Relaxed structures from a DFT study of randomly placed interstitial O atoms in Ti (P63/mmc); 12.0 per 100 lattice sites

They can include metastable forms, forms that only their symmetry keeps from distorting, and reference structures, such as a clean host or a free molecule. Many lattices were held, and may come from another functional. Learned potentials proposed many of the starting structures, and made any amorphous part.

A periodic cell (23 O and 192 Ti atoms), relaxed in PBEsol with the lattice free:
215
Lattice="11.6815 -0.0003 9.3189 -5.8385 -10.0817 9.3163 5.8437 -10.0902 -9.3222" pbc="T T T"
O 4.383 -12.584 -6.966
Ti 7.318 -9.228 -5.852
Ti 5.847 -11.748 -5.78
Ti 4.377 -9.188 -5.816
O 8.79 -10.077 -4.674
Ti 5.889 -13.48 -3.515
Ti 2.897 -13.437 -3.529
Ti 4.372 -10.908 -3.534
Ti 7.314 -10.875 -3.512
Ti 10.237 -10.9 -3.466
Ti 2.899 -8.406 -3.524
Ti 5.82 -8.386 -3.533
Ti 8.791 -8.382 -3.477
Ti 4.407 -5.888 -3.511
O 2.896 -15.125 -2.333
O 5.853 -10.079 -2.345
Ti 1.435 -14.288 -1.16
Ti 4.339 -14.268 -1.177
Ti 7.307 -14.312 -1.178
Ti 8.782 -11.763 -1.217
Ti 11.694 -11.771 -1.23
Ti 2.915 -11.74 -1.177
Ti 5.815 -11.738 -1.158
Ti 4.403 -9.221 -1.156
Ti 7.312 -9.206 -1.162
Ti 10.25 -9.198 -1.204
Ti 13.141 -9.224 -1.214
Ti 2.961 -6.716 -1.172
Ti 5.857 -6.698 -1.151
Ti 8.771 -6.692 -1.157
Ti 4.4 -4.206 -1.151
Ti 2.888 -16.807 -1.131
Ti 1.491 -9.249 -1.134
Ti 1.44 -4.165 -1.145
O 4.369 -12.621 0.011
O 10.247 -12.587 -0.025
O 14.585 -10.054 -0.003
O 0.007 -5.038 0.009
Ti 7.311 -16.001 1.136
Ti 8.766 -13.406 1.134
Ti 7.315 -10.915 1.122
Ti 0.034 -8.445 1.134
Ti 2.95 -8.399 1.137
Ti 5.876 -8.391 1.13
Ti 8.785 -8.417 1.15
Ti 4.402 -5.878 1.126
Ti 5.855 -3.378 1.132
Ti 0.01 -18.491 1.187
Ti 2.917 -18.495 1.172
Ti 1.442 -15.986 1.161
Ti 4.408 -16.02 1.158
Ti -0.018 -13.483 1.208
Ti 2.897 -13.485 1.188
Ti 11.658 -13.459 1.164
Ti 5.847 -13.437 1.165
Ti 1.452 -10.952 1.189
Ti 4.368 -10.937 1.2
Ti 10.242 -10.908 1.178
Ti 13.133 -10.898 1.193
Ti 16.018 -10.921 1.17
Ti 11.664 -8.389 1.191
Ti 14.591 -8.381 1.204
Ti 1.448 -5.909 1.157
Ti 7.304 -5.898 1.158
Ti 10.254 -5.896 1.172
Ti -0.037 -3.366 1.176
Ti 2.974 -3.373 1.166
Ti 1.472 -0.843 1.152
O 7.328 -12.617 2.327
O 1.485 -7.568 2.324
Ti 4.392 -19.308 3.444
Ti 4.357 -14.314 3.442
Ti 8.766 -6.73 3.447
Ti 10.228 -4.204 3.447
Ti 0.011 -16.779 3.482
Ti 2.922 -16.788 3.453
Ti 5.845 -16.801 3.48
Ti 8.732 -16.822 3.52
Ti -1.466 -14.293 3.476
Ti 1.446 -14.303 3.478
Ti 7.325 -14.32 3.516
Ti 10.231 -14.305 3.539
Ti 13.126 -14.293 3.541
Ti 0.018 -11.769 3.475
Ti 2.926 -11.784 3.456
Ti 5.856 -11.827 3.485
Ti 8.783 -11.795 3.527
Ti 14.591 -11.755 3.527
Ti 11.705 -11.741 3.495
Ti -1.499 -9.236 3.458
Ti 1.519 -9.239 3.502
Ti 4.402 -9.247 3.456
Ti 7.304 -9.218 3.51
Ti 10.232 -9.236 3.498
Ti 13.146 -9.229 3.476
Ti 0.003 -6.746 3.479
Ti 2.933 -6.705 3.518
Ti 5.81 -6.712 3.477
Ti 11.715 -6.712 3.49
Ti 14.605 -6.701 3.505
Ti -1.453 -4.174 3.545
Ti 1.505 -4.177 3.502
Ti 4.378 -4.199 3.515
Ti 7.333 -4.165 3.481
Ti 2.934 -1.671 3.46
Ti 5.844 -1.655 3.495
O -1.465 -7.548 4.648
O 8.764 -5.03 4.638
O 4.374 -12.635 4.661
O 2.958 -10.113 4.668
Ti 5.868 -18.474 5.821
Ti 8.777 -18.497 5.834
Ti 1.47 -15.978 5.828
Ti 7.294 -15.994 5.831
Ti 10.206 -16.011 5.808
Ti 13.12 -15.966 5.791
Ti -2.914 -13.482 5.809
Ti 0.005 -13.481 5.802
Ti 8.743 -13.505 5.818
Ti 11.661 -13.428 5.797
Ti -1.445 -10.916 5.82
Ti 7.301 -10.944 5.759
Ti 10.223 -10.937 5.767
Ti 13.138 -10.907 5.818
Ti -0.012 -8.422 5.814
Ti 2.978 -8.41 5.848
Ti 5.833 -8.404 5.78
Ti 8.761 -8.419 5.808
Ti 11.694 -8.413 5.752
Ti -1.508 -5.908 5.846
Ti 1.481 -5.882 5.814
Ti 4.372 -5.868 5.804
Ti 7.32 -5.904 5.794
Ti 10.196 -5.902 5.806
Ti 13.176 -5.895 5.817
Ti 2.919 -3.382 5.85
Ti 5.822 -3.361 5.831
Ti 11.686 -3.376 5.819
Ti 8.764 -3.348 5.827
Ti 7.297 -0.831 5.81
Ti 4.388 -15.997 5.859
Ti 2.929 -13.489 5.88
Ti 5.84 -13.472 5.856
Ti 4.397 -10.952 5.875
Ti 1.484 -10.914 5.853
Ti -2.915 -8.426 5.851
O -4.373 -12.598 6.99
O 0.016 -10.105 7.006
O 8.745 -10.115 6.982
O 7.269 -7.577 6.999
O 10.252 -7.598 6.986
Ti 10.213 -19.304 8.131
Ti 5.849 -16.809 8.149
Ti 8.761 -16.783 8.119
Ti 4.404 -14.307 8.141
Ti 7.293 -14.314 8.144
Ti 10.228 -14.309 8.114
Ti 11.691 -11.788 8.144
Ti 4.379 -4.208 8.132
Ti 7.309 -4.186 8.132
Ti 10.218 -4.195 8.134
Ti 8.761 -1.647 8.119
Ti 11.652 -16.811 8.174
Ti 1.452 -14.293 8.172
Ti -0.005 -11.769 8.213
Ti 2.964 -11.781 8.16
Ti 5.861 -11.795 8.181
Ti 8.794 -11.772 8.159
Ti -2.926 -11.743 8.184
Ti 4.362 -9.251 8.186
Ti 7.283 -9.27 8.214
Ti 10.229 -9.268 8.197
Ti -4.405 -9.214 8.17
Ti -1.453 -9.229 8.179
Ti 1.458 -9.214 8.184
Ti 0.019 -6.699 8.159
Ti 2.92 -6.71 8.163
Ti 5.821 -6.742 8.207
Ti 8.754 -6.739 8.177
Ti 11.657 -6.712 8.161
Ti 11.686 -1.642 8.187
O 10.221 -12.647 9.324
Ti 1.497 -10.922 10.416
Ti 7.279 -5.873 10.433
Ti 7.305 -15.979 10.5
Ti 10.214 -16.007 10.517
Ti 5.863 -13.469 10.485
Ti 8.756 -13.5 10.505
Ti 2.938 -13.444 10.457
Ti 7.271 -10.967 10.506
Ti 10.225 -10.967 10.514
Ti -1.465 -10.921 10.468
Ti 4.408 -10.93 10.464
Ti 0.024 -8.395 10.465
Ti 2.917 -8.397 10.483
Ti 5.806 -8.42 10.463
Ti 8.75 -8.407 10.475
Ti 4.359 -5.89 10.472
Ti 10.213 -5.871 10.513
Ti 8.763 -3.351 10.466
O 1.46 -12.579 11.628
O 5.843 -5.05 11.649
Ti 7.293 -14.286 12.818
Ti 5.789 -11.77 12.807
Ti 8.755 -11.783 12.761
Ti 2.915 -11.714 12.817
Ti 7.267 -9.255 12.753
Ti 1.461 -9.212 12.827
Ti 4.379 -9.23 12.816
Ti 5.82 -6.734 12.85
Ti 8.743 -6.715 12.789
O 8.742 -10.098 13.952
Ti 7.329 -10.951 15.13
Ti 4.387 -10.909 15.132
Ti 5.835 -8.408 15.173

A periodic cell (23 O and 192 Ti atoms), relaxed in PBEsol with the lattice free:
215
Lattice="-8.7498 10.0999 -4.6667 -2.9119 5.043 13.976 11.6596 10.0937 -0.0002" pbc="T T T"
Ti 1.448 19.325 -3.553
Ti -7.298 9.208 -3.55
Ti -5.832 11.815 -3.51
Ti -2.921 11.811 -3.511
Ti -4.37 14.318 -3.502
Ti -1.441 14.312 -3.484
Ti -0.007 16.799 -3.529
Ti 2.916 16.796 -3.541
O -4.379 12.609 -2.325
O 2.907 20.147 -2.344
Ti -4.355 5.886 -1.183
Ti 1.453 5.92 -1.161
Ti -2.943 8.392 -1.191
Ti -0.027 8.412 -1.207
Ti 2.919 8.412 -1.206
Ti -1.456 10.93 -1.218
Ti 1.456 10.934 -1.202
Ti 4.371 10.918 -1.164
Ti 0.009 13.483 -1.218
Ti 2.924 13.475 -1.199
Ti 5.843 13.495 -1.165
Ti 8.726 13.467 -1.155
Ti -1.468 15.975 -1.164
Ti 1.436 15.994 -1.162
Ti 4.376 15.984 -1.168
Ti -1.459 5.907 -1.138
Ti -5.792 8.419 -1.147
Ti -7.306 10.913 -1.144
Ti -4.356 10.92 -1.146
Ti 7.289 10.95 -1.143
Ti -2.904 13.447 -1.149
Ti -5.82 13.457 -1.125
Ti -0.048 18.498 -1.126
Ti 2.905 18.49 -1.119
O 1.451 2.52 -0.018
O -0.012 10.1 -0.004
O 2.912 10.101 0.014
Ti -7.289 9.238 1.087
Ti 7.302 9.217 1.093
Ti -4.341 9.26 1.141
Ti -5.827 11.739 1.1
Ti -8.74 11.81 1.142
Ti 5.854 11.786 1.137
Ti 8.735 11.768 1.116
Ti -7.27 14.291 1.124
Ti -4.342 14.323 1.104
Ti 1.443 14.298 1.116
Ti 4.364 14.281 1.115
Ti 7.298 14.317 1.147
Ti -0.01 16.83 1.141
Ti 2.936 16.808 1.118
Ti 5.853 16.843 1.1
Ti 1.424 19.34 1.14
Ti 0.032 1.647 1.152
Ti -1.478 4.231 1.16
Ti 1.473 4.22 1.161
Ti -2.91 6.748 1.153
Ti 0.009 6.721 1.175
Ti 2.94 6.71 1.187
Ti 5.839 6.703 1.157
Ti -1.454 9.236 1.204
Ti 4.372 9.22 1.192
Ti 1.445 9.253 1.201
Ti -2.938 11.767 1.17
Ti -0.046 11.786 1.201
Ti 2.919 11.783 1.218
Ti -1.439 14.294 1.169
Ti -2.895 16.861 1.163
Ti -1.478 19.348 1.163
O 8.736 10.062 2.312
O -7.274 12.592 2.323
O -5.821 15.137 2.305
O 2.892 15.143 2.318
O 4.376 17.693 2.316
Ti -0.022 3.397 3.439
Ti 2.918 8.41 3.45
Ti 1.431 10.93 3.438
Ti 4.373 10.945 3.45
Ti 5.828 13.438 3.447
Ti 8.742 13.471 3.45
Ti -1.45 15.978 3.443
Ti -4.362 5.88 3.458
Ti -1.458 5.909 3.488
Ti 1.466 5.904 3.486
Ti 4.394 5.912 3.524
Ti -5.832 8.433 3.524
Ti -2.947 8.429 3.503
Ti -0.02 8.4 3.48
Ti 5.833 8.382 3.485
Ti -4.351 10.939 3.539
Ti -1.489 10.946 3.469
Ti 7.267 10.916 3.481
Ti 10.191 10.948 3.48
Ti -2.885 13.449 3.486
Ti -8.742 13.453 3.539
Ti -5.827 13.45 3.508
Ti -0.006 13.451 3.489
Ti 2.931 13.485 3.487
Ti -4.351 15.931 3.487
Ti 1.46 16.005 3.505
Ti 4.408 15.987 3.469
Ti -2.921 18.53 3.468
Ti -0.021 18.506 3.457
Ti 2.911 18.51 3.51
Ti 1.435 21.033 3.467
Ti -7.271 10.944 3.57
O -1.467 2.512 4.641
O 2.906 10.096 4.649
O 4.378 12.607 4.676
O 5.823 15.136 4.653
O -2.895 15.155 4.671
O 1.43 17.69 4.663
Ti -1.487 4.179 5.815
Ti -2.897 6.739 5.797
Ti 0.005 6.741 5.781
Ti 2.925 6.728 5.803
Ti 4.372 9.237 5.849
Ti -4.379 9.262 5.812
Ti -1.463 9.266 5.782
Ti -8.779 11.752 5.816
Ti -5.811 11.761 5.824
Ti -0.036 11.793 5.842
Ti 8.724 11.767 5.84
Ti -10.2 14.276 5.827
Ti -7.283 14.257 5.817
Ti -4.358 14.28 5.847
Ti 7.281 14.364 5.844
Ti 5.813 16.835 5.845
Ti 4.386 19.358 5.847
Ti -0.003 21.854 5.838
Ti 1.456 9.275 5.866
Ti -2.913 11.757 5.855
Ti 2.91 11.778 5.869
Ti 5.845 11.766 5.9
Ti -1.46 14.307 5.873
Ti 1.42 14.291 5.865
Ti 4.359 14.305 5.874
Ti -5.837 16.83 5.879
Ti -2.891 16.824 5.882
Ti 0.005 16.845 5.889
Ti 2.903 16.837 5.858
Ti -4.338 19.351 5.874
Ti -1.467 19.366 5.858
Ti 1.443 19.367 5.865
O -2.906 5.05 7.015
O -1.463 7.593 6.995
Ti 2.936 8.417 8.119
Ti 4.355 10.918 8.104
Ti -7.306 10.961 8.149
Ti 1.408 10.959 8.107
Ti -8.746 13.432 8.14
Ti -5.825 13.449 8.141
Ti 2.892 13.446 8.139
Ti 5.832 13.447 8.122
Ti -2.922 13.454 8.134
Ti -7.297 15.924 8.126
Ti -4.363 15.978 8.108
Ti -1.429 15.975 8.134
Ti -5.813 18.531 8.116
Ti -2.901 18.511 8.13
Ti -0.008 18.541 8.138
Ti 2.915 18.538 8.136
Ti -1.457 21.022 8.142
Ti -0.01 23.528 8.149
Ti -1.471 5.898 8.201
Ti 1.509 5.902 8.181
Ti -5.843 8.443 8.168
Ti -2.925 8.43 8.217
Ti 0.005 8.373 8.165
Ti -4.403 10.939 8.173
Ti 7.306 10.898 8.153
Ti -1.452 10.959 8.176
Ti -0.028 13.457 8.156
Ti 8.734 13.452 8.21
Ti 1.455 15.992 8.16
Ti 4.372 16.025 8.153
Ti 7.278 15.983 8.205
Ti 1.464 21.046 8.155
O 1.478 7.59 9.336
O 4.378 12.6 9.308
O -4.36 17.653 9.304
Ti -5.862 11.778 10.446
Ti -2.924 11.778 10.428
Ti -7.31 14.268 10.441
Ti 2.917 16.851 10.442
Ti -2.926 6.71 10.471
Ti 0.024 6.709 10.529
Ti -4.394 9.261 10.455
Ti -1.459 9.275 10.45
Ti 1.476 9.27 10.518
Ti -8.739 11.772 10.469
Ti 0.025 11.783 10.465
Ti 2.919 11.76 10.508
Ti 5.841 11.769 10.507
Ti -4.404 14.271 10.496
Ti -1.477 14.291 10.495
Ti 1.444 14.324 10.463
Ti 4.343 14.287 10.467
Ti 7.29 14.297 10.51
Ti -2.908 16.824 10.517
Ti -0.008 16.843 10.474
Ti 5.832 16.855 10.454
Ti -1.428 19.362 10.497
Ti 1.48 19.352 10.457
Ti 4.362 19.358 10.454
O -2.929 10.111 11.631
O 2.926 15.168 11.635
Ti -1.463 5.864 12.786
Ti -2.885 8.432 12.792
Ti 0.015 8.404 12.776
Ti 1.439 10.945 12.813
Ti 4.371 10.946 12.781
Ti 5.843 13.426 12.815
Ti 2.906 13.458 12.81
Ti 7.264 15.985 12.809

A periodic cell (23 O and 192 Ti atoms), relaxed in PBEsol with the lattice free:
215
Lattice="1.4614 -2.5205 13.9647 -13.1141 -7.5653 -0.0048 7.2956 -12.6289 -4.6584" pbc="T T T"
O -1.468 -17.675 -4.659
Ti 5.859 -13.479 -3.558
Ti 2.92 -13.441 -3.566
Ti -5.826 -18.53 -3.509
Ti -2.913 -18.53 -3.453
Ti -4.357 -16.01 -3.512
Ti -1.428 -16.018 -3.464
Ti 1.479 -16.012 -3.466
Ti -0.014 -13.49 -3.503
Ti 4.374 -10.95 -3.533
O 0.02 -15.139 -2.299
O 2.931 -15.118 -2.315
O -4.369 -12.65 -2.317
O 0.028 -10.087 -2.324
O 5.833 -10.104 -2.328
Ti -8.762 -11.789 -1.156
Ti -2.907 -6.704 -1.177
Ti 1.473 -4.209 -1.175
Ti -4.353 -19.361 -1.133
Ti -5.826 -16.821 -1.126
Ti -2.94 -16.826 -1.139
Ti -0.008 -16.85 -1.107
Ti -7.313 -14.294 -1.114
Ti -4.381 -14.324 -1.11
Ti -1.428 -14.311 -1.094
Ti 1.482 -14.318 -1.087
Ti 4.382 -14.314 -1.108
Ti -5.843 -11.803 -1.137
Ti -2.923 -11.803 -1.108
Ti 0.015 -11.771 -1.116
Ti 2.922 -11.794 -1.104
Ti 5.825 -11.769 -1.11
Ti -7.295 -9.28 -1.096
Ti -4.374 -9.264 -1.086
Ti 1.502 -9.28 -1.107
Ti -1.414 -9.246 -1.101
Ti 4.37 -9.25 -1.145
Ti 0.008 -6.69 -1.115
Ti 2.915 -6.726 -1.136
O -5.826 -5.048 0.008
O -2.916 -5.041 -0.001
Ti -5.806 -18.515 1.139
Ti -7.265 -15.991 1.148
Ti -5.82 -13.466 1.149
Ti -2.901 -13.5 1.149
Ti -4.374 -10.953 1.146
Ti -1.466 -10.956 1.135
Ti -10.204 -10.94 1.146
Ti 4.359 -10.928 1.148
Ti -11.646 -8.406 1.141
Ti -2.922 -8.426 1.133
Ti 0.035 -8.399 1.106
Ti 2.93 -8.397 1.143
Ti 1.469 -5.868 1.141
Ti 0.019 -3.368 1.129
Ti -2.887 -18.494 1.166
Ti -4.359 -15.991 1.173
Ti -1.45 -15.998 1.166
Ti 1.465 -15.998 1.163
Ti -8.732 -13.438 1.162
Ti 0.009 -13.449 1.168
Ti 2.919 -13.445 1.173
Ti 5.834 -13.44 1.161
Ti -7.285 -10.963 1.169
Ti 1.459 -10.958 1.151
Ti -8.75 -8.448 1.184
Ti -5.857 -8.435 1.175
Ti -7.287 -5.897 1.208
Ti -4.374 -5.897 1.217
Ti -1.467 -5.905 1.175
Ti -2.906 -3.384 1.18
O -2.912 -10.095 2.328
O 1.445 -7.561 2.333
O -1.443 -2.511 2.334
Ti -4.366 -19.355 3.431
Ti -1.436 -19.348 3.427
Ti -7.271 -14.3 3.436
Ti 7.279 -14.283 3.43
Ti 5.805 -11.764 3.444
Ti -5.823 -16.83 3.457
Ti -2.894 -16.811 3.473
Ti 0.028 -16.832 3.47
Ti 2.914 -16.829 3.454
Ti -4.374 -14.276 3.493
Ti -1.435 -14.286 3.499
Ti 1.462 -14.303 3.48
Ti 4.365 -14.298 3.456
Ti -8.745 -11.753 3.467
Ti -5.845 -11.781 3.509
Ti -2.911 -11.779 3.52
Ti 0.033 -11.786 3.528
Ti 2.916 -11.772 3.49
Ti -7.3 -9.261 3.519
Ti -4.382 -9.271 3.535
Ti -1.465 -9.264 3.542
Ti 1.451 -9.266 3.522
Ti 4.397 -9.264 3.466
Ti -10.201 -9.245 3.503
Ti -8.759 -6.753 3.497
Ti -5.834 -6.779 3.513
Ti 2.925 -6.772 3.49
Ti -2.911 -6.742 3.524
Ti -1.431 -4.205 3.549
Ti 1.497 -4.175 3.533
Ti -0.008 -1.651 3.533
Ti 0.001 -6.747 3.554
Ti -4.368 -4.226 3.55
O -2.9 -20.191 4.616
O -8.718 -15.128 4.643
O 5.839 -15.121 4.648
Ti -4.355 -21.037 5.835
Ti -5.851 -18.487 5.769
Ti -2.955 -18.525 5.777
Ti 0.03 -18.487 5.809
Ti -7.275 -15.977 5.82
Ti -4.369 -15.99 5.753
Ti -1.438 -15.986 5.754
Ti 1.492 -15.973 5.801
Ti 4.386 -15.972 5.831
Ti -2.905 -13.464 5.767
Ti -8.735 -13.441 5.829
Ti -5.831 -13.439 5.812
Ti 0.029 -13.444 5.807
Ti 2.914 -13.435 5.819
Ti 5.849 -13.448 5.847
Ti 4.382 -10.956 5.828
Ti -10.162 -10.921 5.794
Ti -7.296 -10.918 5.812
Ti -4.377 -10.92 5.807
Ti -1.436 -10.937 5.786
Ti 1.48 -10.935 5.825
Ti -11.637 -8.405 5.802
Ti -8.726 -8.403 5.819
Ti -5.833 -8.419 5.826
Ti -2.914 -8.406 5.805
Ti 0.005 -8.44 5.793
Ti 2.936 -8.417 5.84
Ti -7.27 -5.899 5.822
Ti -4.376 -5.913 5.83
Ti -1.468 -5.893 5.799
Ti 1.461 -5.879 5.774
Ti -2.936 -3.365 5.813
Ti 0.023 -3.363 5.782
O -4.384 -17.662 6.971
O -2.913 -15.156 6.954
O 0 -5.052 6.966
Ti -1.43 -19.33 8.084
Ti 0.037 -16.821 8.096
Ti 2.927 -16.824 8.114
Ti -7.3 -14.314 8.097
Ti -4.346 -14.279 8.129
Ti -1.438 -14.348 8.121
Ti 1.494 -14.306 8.101
Ti 4.371 -14.278 8.108
Ti -8.736 -11.782 8.146
Ti -5.834 -11.767 8.101
Ti -2.905 -11.76 8.1
Ti 0.011 -11.753 8.127
Ti 2.924 -11.765 8.142
Ti -7.285 -9.251 8.126
Ti 4.382 -9.255 8.133
Ti -10.207 -9.248 8.093
Ti -4.365 -9.234 8.132
Ti -1.435 -9.232 8.148
Ti -5.826 -6.709 8.121
Ti 2.916 -6.721 8.146
Ti -1.425 -4.172 8.137
Ti -4.352 -19.347 8.18
Ti -5.842 -16.839 8.186
Ti -2.919 -16.838 8.171
Ti 7.293 -14.3 8.156
Ti 5.811 -11.779 8.16
Ti 1.473 -9.239 8.155
Ti -2.937 -6.709 8.155
Ti 0.006 -6.725 8.167
Ti 1.468 -4.211 8.155
O 0.024 -15.14 9.295
O -4.378 -12.616 9.279
Ti -5.824 -18.517 10.426
Ti -4.378 -16.002 10.432
Ti -8.72 -13.481 10.432
Ti 0.066 -13.465 10.449
Ti 2.966 -13.43 10.436
Ti -10.175 -10.964 10.433
Ti -7.268 -10.932 10.428
Ti -1.45 -10.926 10.413
Ti 1.482 -10.928 10.432
Ti 4.387 -10.911 10.412
Ti -5.822 -8.393 10.411
Ti -2.907 -8.4 10.41
Ti 0.05 -8.402 10.424
Ti 2.946 -8.401 10.434
Ti 1.487 -5.881 10.442
Ti -7.281 -15.978 10.471
Ti -1.442 -15.972 10.465
Ti -5.85 -13.48 10.471
Ti -2.945 -13.5 10.452
Ti -4.365 -10.974 10.455
Ti -8.779 -8.431 10.46
Ti -1.444 -5.874 10.466
Ti -4.377 -5.837 10.459
Ti 0.015 -3.344 10.49
O -8.725 -10.123 11.637
O -5.818 -10.112 11.636
O -2.908 -10.12 11.631
O 0.02 -10.099 11.636
Ti -8.757 -11.791 12.849
Ti -10.203 -9.27 12.815
Ti -7.283 -9.235 12.799
Ti -4.365 -9.238 12.794
Ti -5.819 -6.724 12.76
Ti -2.915 -6.717 12.757
Ti -0.002 -6.691 12.778
Ti -1.457 -4.188 12.782
Ti 1.471 -4.203 12.823
